Relaxed structures: In0.4375Ga0.5625As0.25P0.75/GaAs on Al0.3125Ga0.6875As(001)

Each layer is strained to the substrate's lattice, and an alloy is one quasirandom cell.

Bulk In0.4375Ga0.5625As0.25P0.75, strained in its (001) plane (4 As, 9 Ga, 7 In and 12 P atoms), relaxed in r2SCAN+rVV10:
32
Lattice="7.9988 0 0 0 7.9988 0 0 0 11.4129" pbc="T T T"
In 4.016 4.095 0.743
In 7.975 4.06 0.698
Ga 4.064 7.896 0.693
In 7.933 7.949 0.654
As 2.095 7.902 2.122
P 5.9 7.875 2.15
P 1.986 4.103 2.25
P 6.009 4.108 2.269
In 5.962 1.958 3.596
Ga 5.977 6.029 3.607
In 2.038 2.004 3.66
Ga 2.029 6 3.656
P 7.971 6.103 4.905
P 4.039 5.998 5.013
P 7.976 1.895 5.096
P 4.027 2.008 5.207
Ga 4.071 4.05 6.43
In 7.932 4.056 6.409
Ga 7.934 7.941 6.394
Ga 4.062 7.954 6.414
As 1.993 7.892 7.722
As 2.099 4.11 7.832
P 6.004 7.974 7.811
P 5.9 4.014 7.917
Ga 5.996 1.971 9.183
Ga 5.972 6.02 9.202
In 1.989 1.966 9.262
Ga 2.035 6.041 9.276
P 7.986 5.993 10.481
P 7.871 2.015 10.619
P 4.023 6.093 10.594
As 4.114 1.905 10.742

A superlattice of the two layers (29 As, 36 Ga, 12 In and 19 P atoms), relaxed in r2SCAN:
96
Lattice="7.9988 0 0 0 7.9988 0 0 0 34.0593" pbc="T T T"
Ga 4.044 7.953 0.68
In 7.97 7.967 0.72
In 0.016 4.046 0.775
In 3.991 4.038 0.77
P 5.887 7.906 2.142
As 2.121 7.909 2.175
P 2.006 4.101 2.325
P 5.999 4.096 2.278
In 5.959 1.963 3.626
Ga 5.962 6.039 3.598
In 2.042 1.999 3.715
Ga 2.043 6.007 3.701
P 7.959 6.109 4.909
P 4.05 6.003 5.041
P 7.969 1.897 5.125
P 4.035 2.009 5.244
In 7.93 4.065 6.425
Ga 7.927 7.939 6.41
Ga 4.067 7.955 6.44
Ga 4.075 4.054 6.452
As 1.99 7.891 7.732
As 2.1 4.113 7.848
P 6.003 7.975 7.828
P 5.9 4.017 7.935
Ga 5.994 1.972 9.193
Ga 5.97 6.025 9.211
In 1.99 1.964 9.274
Ga 2.034 6.046 9.288
P 7.98 5.998 10.479
P 7.866 2.013 10.622
P 4.025 6.102 10.604
As 4.116 1.892 10.757
In 4.021 4.093 12.143
In 7.96 4.064 12.096
Ga 4.071 7.888 12.138
In 7.922 7.948 12.064
As 2.071 7.893 13.531
P 1.979 4.107 13.617
P 5.917 7.861 13.599
P 6.005 4.114 13.678
In 2.011 2.019 15.022
In 5.976 1.971 15.005
Ga 1.998 5.978 15.043
Ga 5.99 6.004 15.06
P 3.991 5.992 16.39
P 7.998 6.007 16.377
P 7.99 1.984 16.516
P 3.998 1.999 16.552
Ga 7.991 4.024 17.741
Ga 4 4.033 17.768
Ga 0.002 7.964 17.758
Ga 3.991 7.959 17.764
As 1.991 4.018 19.159
As 6.002 4.021 19.166
As 1.995 7.975 19.171
As 5.997 7.974 19.162
Ga 1.998 2 20.549
Ga 5.999 1.997 20.547
Ga 1.995 5.995 20.587
Ga 6 5.999 20.588
As 3.999 1.999 21.963
As 7.997 1.998 21.962
As 3.998 5.997 21.987
As 7.998 5.998 21.99
Ga 0 0.004 23.381
Ga 3.999 0.003 23.383
Ga 4 3.994 23.381
Ga 7.998 3.993 23.38
As 1.997 0.001 24.789
As 6.002 0.001 24.79
As 1.998 3.997 24.787
As 6 3.998 24.787
Ga 1.997 2.001 26.193
Ga 6.003 2.002 26.194
Ga 1.997 5.998 26.196
Ga 6.003 5.997 26.197
As 0.002 2.007 27.603
As 4 2 27.587
As 0.002 5.993 27.616
As 4 6 27.598
Ga 0.001 0.009 29.005
Ga 4.004 0.007 28.996
Ga 0.005 3.992 29.035
Ga 3.999 3.993 28.994
As 2.007 0.015 30.4
As 5.999 0.015 30.407
As 2.026 3.987 30.43
As 5.98 3.986 30.417
Ga 5.986 1.998 31.848
Ga 2.024 6.015 31.795
Ga 5.989 6.002 31.791
Ga 2.029 1.985 31.853
As 0.005 5.989 33.136
As 0.007 2.021 33.216
As 4.009 6.065 33.213
As 4.01 1.928 33.301
